Relaxed crystal structures

RaIn2P2 (P63/mmc), relaxed in r2SCAN+rVV10:
{"group": "P6_3/mmc", "cell": {"a": 4.203, "c": 18.738}, "sites": [["Ra", "2a", 0, 0, 0], ["In", "4f", "1/3", "2/3", 0.1759], ["P", "4f", "1/3", "2/3", 0.6183]]}

SrGa2P2 (R-3m), relaxed in r2SCAN+rVV10:
{"group": "R-3m", "cell": {"a": 3.905, "c": 25.146}, "sites": [["Sr", "3a", 0, 0, 0], ["Ga", "6c", 0, 0, 0.4518], ["P", "6c", 0, 0, 0.2523]]}
